Relaxed structures: I41/amd YSi2(001) on R-3m CdCN2(01-12)

6 cells of YSi2(001) on 5 of CdCN2(01-12), with [2-10] along [4-3-11]; the film is strained by −0.1% and −0.6% in the plane and +0.6% along its normal. The learned potential PET-MAD placed the film on the substrate, for up to three pairs of terminations. DFT then relaxed up to 6 Å on each side of the interface, with the rest of the substrate held and the rest of the film rigid, and the same atoms of each slab alone.

The interface (35 C, 35 Cd, 70 N, 48 Si and 24 Y atoms), relaxed in r2SCAN+rVV10:
212
Lattice="-7.0657 5.2726 0 -3.5329 -10.5452 0 0 0 46.08" pbc="T T F"
N -5.296 -8.666 6.621
N -8.829 -3.394 6.621
N -5.296 -3.394 6.621
N -1.763 -3.394 6.621
N -5.296 1.879 6.621
C -8.829 -4.569 6.933
C -5.296 -4.569 6.933
C -1.764 -4.569 6.933
C -5.296 0.704 6.933
C -1.764 0.704 6.933
Cd -7.062 -7.275 7.02
Cd -3.53 -7.275 7.02
Cd -7.062 -2.002 7.02
Cd -3.53 -2.002 7.02
Cd -7.062 3.27 7.02
N -8.83 -5.762 7.27
N -5.297 -5.762 7.27
N -8.83 -0.49 7.27
N -5.297 -0.49 7.27
N -1.764 -0.49 7.27
N -7.067 -7.413 9.372
N -3.534 -7.413 9.372
N -7.067 -2.14 9.372
N -3.534 -2.14 9.372
N -7.067 3.132 9.372
Cd -8.833 -5.924 9.709
Cd -5.3 -5.924 9.709
Cd -8.833 -0.651 9.709
Cd -5.3 -0.651 9.709
Cd -1.768 -0.651 9.709
C -3.533 -8.567 9.78
C -7.066 -3.294 9.78
C -3.533 -3.294 9.78
C -7.066 1.979 9.78
C -3.533 1.978 9.78
N -3.532 -9.723 10.187
N -7.065 -4.451 10.187
N -3.532 -4.451 10.187
N -7.065 0.822 10.187
N -3.532 0.822 10.187
N -8.832 -6.237 12.07
N -5.299 -6.237 12.07
N -8.832 -0.964 12.07
N -5.299 -0.964 12.07
N -1.766 -0.964 12.07
Cd -3.533 -10.007 12.546
C -5.299 -7.371 12.546
Cd -7.066 -4.734 12.546
Cd -3.533 -4.734 12.546
C -8.832 -2.098 12.546
C -5.299 -2.098 12.546
C -1.766 -2.098 12.546
Cd -7.066 0.538 12.546
Cd -3.533 0.538 12.546
C -5.299 3.175 12.546
N -5.299 -8.505 13.021
N -8.832 -3.232 13.021
N -5.299 -3.232 13.021
N -1.766 -3.232 13.021
N -5.299 2.04 13.021
N -3.533 -10.325 14.891
N -7.066 -5.053 14.891
N -3.533 -5.053 14.891
N -7.066 0.22 14.891
N -3.533 0.22 14.891
Cd -5.299 -8.823 15.367
C -7.066 -6.187 15.367
C -3.533 -6.187 15.367
Cd -8.832 -3.551 15.367
Cd -5.299 -3.551 15.367
Cd -1.766 -3.551 15.367
C -7.066 -0.915 15.367
C -3.533 -0.914 15.367
Cd -5.299 1.722 15.367
C -7.066 4.358 15.367
N -7.066 -7.321 15.843
N -3.533 -7.321 15.843
N -7.066 -2.049 15.843
N -3.533 -2.049 15.843
N -7.066 3.224 15.843
N -5.299 -9.142 17.713
N -8.832 -3.869 17.713
N -5.299 -3.869 17.713
N -1.766 -3.869 17.713
N -5.299 1.403 17.713
Cd -7.066 -7.64 18.188
Cd -3.533 -7.64 18.188
C -8.832 -5.003 18.188
C -5.299 -5.003 18.188
C -1.766 -5.003 18.188
Cd -7.066 -2.367 18.188
Cd -3.533 -2.367 18.188
C -5.299 0.269 18.188
C -1.766 0.269 18.188
Cd -7.066 2.905 18.188
N -8.832 -6.138 18.664
N -5.299 -6.138 18.664
N -8.832 -0.865 18.664
N -5.299 -0.865 18.664
N -1.766 -0.865 18.664
N -3.517 -7.936 20.524
N -7.081 -2.694 20.529
N -3.551 -2.674 20.511
N -7.047 2.562 20.543
N -3.536 2.596 20.538
Cd -1.762 -1.135 20.939
C -3.489 -9.077 20.977
Cd -8.817 -6.445 20.982
Cd -5.294 -6.403 20.988
C -7.088 -3.813 21.045
C -3.512 -3.789 21.021
Cd -5.349 -1.189 21.018
Cd -8.81 -1.13 20.97
C -3.583 1.445 20.974
C -7.056 1.45 21.07
N -3.465 -10.217 21.437
N -3.62 0.299 21.406
N -3.48 -4.907 21.533
N -7.091 -4.926 21.558
N -7.068 0.344 21.604
N -1.797 -1.461 23.184
N -5.247 -6.723 23.263
N -8.806 -1.506 23.28
N -5.366 -1.657 23.366
N -5.322 3.751 23.373
C -5.305 -7.938 23.517
C -8.843 -2.627 23.746
C -1.717 -2.553 23.731
Cd -3.568 -10.5 23.815
N -5.372 -9.114 23.771
C -5.344 -2.789 23.831
Cd -3.544 -0.085 23.812
C -5.263 2.598 23.756
Cd -3.501 -5.279 23.856
Cd -7.042 -5.461 23.978
Cd -7.104 -0.094 24.069
N -5.216 1.456 24.235
N -8.862 -3.727 24.313
N -1.649 -3.608 24.35
N -5.315 -3.907 24.353
Si -8.154 -3.769 26.156
Si -5.74 1.381 26.159
Si -2.539 -5.873 26.367
Si -4.249 -1.772 26.386
Si -6.075 -7.354 26.461
Si -0.763 -0.274 26.465
Y -5.313 -4.474 26.712
Y -1.513 -3.133 26.689
Y -6.956 -1.184 27.539
Y -8.704 -6.456 27.567
Y -3.468 -8.269 27.713
Y -3.361 0.654 27.729
Si -2.588 -5.53 28.621
Si -7.791 -3.786 28.563
Si -4.244 -2.063 28.642
Si -6.103 1.425 28.582
Si -6.006 -7.184 28.726
Si -0.802 -0.41 28.723
Si -5.179 -9.068 29.937
Si -6.949 -5.468 29.937
Si -3.408 -3.804 29.92
Si -8.704 -2.035 29.879
Si -5.196 -0.307 29.91
Si -6.947 3.124 29.928
Y -4.284 -6.435 31.117
Y -9.597 -4.684 31.101
Y -6.064 -2.916 31.094
Y -2.529 -1.168 31.11
Y -7.841 0.575 31.097
Y -4.292 2.345 31.107
Si -5.179 -9.075 32.255
Si -6.946 -5.56 32.255
Si -3.413 -3.803 32.255
Si -8.712 -2.045 32.255
Si -5.179 -0.287 32.255
Si -6.946 3.228 32.255
Si -3.411 -8.198 33.517
Si -8.71 -6.441 33.517
Si -5.177 -4.683 33.517
Si -1.644 -2.926 33.517
Si -6.944 -1.168 33.517
Si -3.411 0.59 33.517
Y -6.061 -7.321 34.638
Y -2.528 -5.563 34.638
Y -7.827 -3.806 34.638
Y -4.294 -2.048 34.638
Y -0.761 -0.291 34.638
Y -6.061 1.467 34.638
Si -3.409 -8.201 35.831
Si -8.709 -6.443 35.831
Si -5.176 -4.686 35.831
Si -1.643 -2.928 35.831
Si -6.942 -1.17 35.831
Si -3.409 0.587 35.831
Si -4.285 -6.439 37.09
Si -9.584 -4.682 37.09
Si -6.051 -2.924 37.09
Si -2.518 -1.167 37.09
Si -7.817 0.591 37.09
Si -4.285 2.348 37.09
Y -5.17 -9.075 38.279
Y -6.937 -5.56 38.279
Y -3.404 -3.803 38.279
Y -8.703 -2.045 38.279
Y -5.17 -0.288 38.279
Y -6.937 3.227 38.279
Si -4.29 -6.44 39.379
Si -9.589 -4.682 39.379
Si -6.056 -2.925 39.379
Si -2.523 -1.167 39.379
Si -7.822 0.59 39.379
Si -4.29 2.348 39.379

The strained slab of I41/amd YSi2(001) alone (48 Si and 24 Y atoms), relaxed in r2SCAN+rVV10:
72
Lattice="-7.0657 5.2726 0 -3.5329 -10.5452 0 0 0 26.88" pbc="T T F"
Si -6.087 -7.285 6.972
Si -2.554 -5.527 6.972
Si -7.853 -3.77 6.972
Si -4.32 -2.012 6.972
Si -0.788 -0.255 6.972
Si -6.087 1.503 6.972
Y -3.437 -8.164 8.1
Y -8.736 -6.406 8.1
Y -5.204 -4.649 8.1
Y -1.671 -2.891 8.1
Y -6.97 -1.133 8.1
Y -3.437 0.624 8.1
Si -6.087 -7.285 9.235
Si -2.554 -5.527 9.235
Si -7.853 -3.77 9.235
Si -4.32 -2.012 9.235
Si -0.787 -0.255 9.235
Si -6.087 1.503 9.235
Si -5.204 -9.043 10.487
Si -6.971 -5.527 10.487
Si -3.438 -3.77 10.487
Si -8.737 -2.012 10.487
Si -5.204 -0.255 10.487
Si -6.971 3.26 10.487
Y -4.321 -6.406 11.66
Y -9.62 -4.648 11.66
Y -6.088 -2.891 11.66
Y -2.555 -1.133 11.66
Y -7.854 0.624 11.66
Y -4.321 2.382 11.66
Si -5.204 -9.041 12.804
Si -6.971 -5.526 12.804
Si -3.438 -3.769 12.804
Si -8.737 -2.011 12.804
Si -5.204 -0.254 12.804
Si -6.971 3.261 12.804
Si -3.436 -8.165 14.067
Si -8.735 -6.407 14.067
Si -5.202 -4.649 14.067
Si -1.67 -2.892 14.067
Si -6.969 -1.134 14.067
Si -3.436 0.623 14.067
Y -6.086 -7.287 15.188
Y -2.553 -5.53 15.188
Y -7.852 -3.772 15.188
Y -4.319 -2.015 15.188
Y -0.786 -0.257 15.188
Y -6.086 1.5 15.188
Si -3.434 -8.167 16.38
Si -8.734 -6.41 16.38
Si -5.201 -4.652 16.38
Si -1.668 -2.894 16.38
Si -6.967 -1.137 16.38
Si -3.434 0.621 16.38
Si -4.31 -6.406 17.639
Si -9.609 -4.648 17.639
Si -6.076 -2.891 17.639
Si -2.543 -1.133 17.639
Si -7.843 0.624 17.639
Si -4.31 2.382 17.639
Y -5.195 -9.042 18.828
Y -6.962 -5.527 18.828
Y -3.429 -3.769 18.828
Y -8.728 -2.012 18.828
Y -5.195 -0.254 18.828
Y -6.962 3.261 18.828
Si -4.315 -6.406 19.929
Si -9.614 -4.649 19.929
Si -6.081 -2.891 19.929
Si -2.548 -1.134 19.929
Si -7.848 0.624 19.929
Si -4.315 2.381 19.929
